Relaxed crystal structures

In32CAs28P4 (P2), no spin, relaxed in r2SCAN+rVV10:
{"group": "P2", "cell": {"a": 11.938, "b": 12.276, "c": 12.237, "beta": 90.28}, "sites": [["In", "2e", 0.1037, 0, 0.1286], ["In", "2e", 0.1216, 0.7091, 0.8497], ["In", "2e", 0.1261, 0.2361, 0.3795], ["In", "2e", 0.1267, 0.4736, 0.6151], ["In", "2e", 0.1273, 0.4777, 0.1241], ["In", "2e", 0.1277, 0.9821, 0.6205], ["In", "2e", 0.1288, 0.733, 0.3763], ["In", "2e", 0.1309, 0.2361, 0.8733], ["In", "2e", 0.3663, 0.7364, 0.1223], ["In", "2e", 0.3694, 0.9794, 0.8789], ["In", "2e", 0.376, 0.9769, 0.3718], ["In", "2e", 0.3772, 0.2298, 0.6252], ["In", "2e", 0.3765, 0.483, 0.374], ["In", "2e", 0.3798, 0.2314, 0.1231], ["In", "2e", 0.3802, 0.7348, 0.6248], ["In", "2e", 0.3815, 0.4818, 0.8772], ["C", "1a", 0, 0.9284, 0], ["As", "1a", 0, 0.3544, 0], ["As", "1b", 0, 0.8554, 0.5], ["As", "1c", 0.5, 0.8557, 0], ["As", "1d", 0.5, 0.3565, 0.5], ["As", "2e", 0.0092, 0.5896, 0.2667], ["As", "2e", 0.0098, 0.1188, 0.7379], ["As", "2e", 0.2384, 0.8633, 0.2432], ["As", "2e", 0.2473, 0.1079, 0.0028], ["As", "2e", 0.2472, 0.6051, 0.9962], ["As", "2e", 0.2468, 0.8544, 0.7493], ["As", "2e", 0.2542, 0.1058, 0.4968], ["As", "2e", 0.2538, 0.3545, 0.2499], ["As", "2e", 0.254, 0.6075, 0.5012], ["As", "2e", 0.2557, 0.3598, 0.7482], ["As", "2e", 0.4947, 0.611, 0.2464], ["As", "2e", 0.4967, 0.1021, 0.7527], ["P", "1a", 0, 0.7925, 0], ["P", "1b", 0, 0.3525, 0.5], ["P", "1c", 0.5, 0.3557, 0], ["P", "1d", 0.5, 0.8575, 0.5]]}

BeIn32As28P4 (R3m), no spin, relaxed in r2SCAN+rVV10:
{"group": "R3m", "cell": {"a": 17.17, "c": 20.936}, "sites": [["Be", "3a", 0, 0, 0], ["In", "3a", 0, 0, 0.1268], ["In", "3a", 0, 0, 0.5106], ["In", "9b", 0.0832, 0.9168, 0.679], ["In", "9b", 0.0922, 0.9078, 0.1775], ["In", "9b", 0.1663, 0.8337, 0.8452], ["In", "9b", 0.1677, 0.8323, 0.3455], ["In", "9b", 0.2499, 0.7501, 0.0101], ["In", "9b", 0.2533, 0.7467, 0.5154], ["In", "18c", 0.0845, 0.4178, 0.1781], ["In", "18c", 0.0851, 0.4184, 0.6775], ["As", "3a", 0, 0, 0.3852], ["As", "9b", 0.0779, 0.9221, 0.046], ["As", "9b", 0.0829, 0.9171, 0.5535], ["As", "9b", 0.1667, 0.8333, 0.7196], ["As", "9b", 0.2503, 0.7497, 0.8843], ["As", "9b", 0.2509, 0.7491, 0.3891], ["As", "18c", 0.0832, 0.4158, 0.0524], ["As", "18c", 0.0837, 0.4162, 0.5523], ["P", "3a", 0, 0, 0.8966], ["P", "9b", 0.1715, 0.8285, 0.222]]}

In8As7P (F-43m), relaxed in r2SCANh:
{"group": "F-43m", "cell": {"a": 12.127}, "sites": [["In", "16e", 0.1252, 0.1252, 0.1252], ["In", "16e", 0.6229, 0.6229, 0.6229], ["As", "4a", 0, 0, 0], ["As", "24g", 0.5004, 0.25, 0.25], ["P", "4b", 0.5, 0.5, 0.5]]}
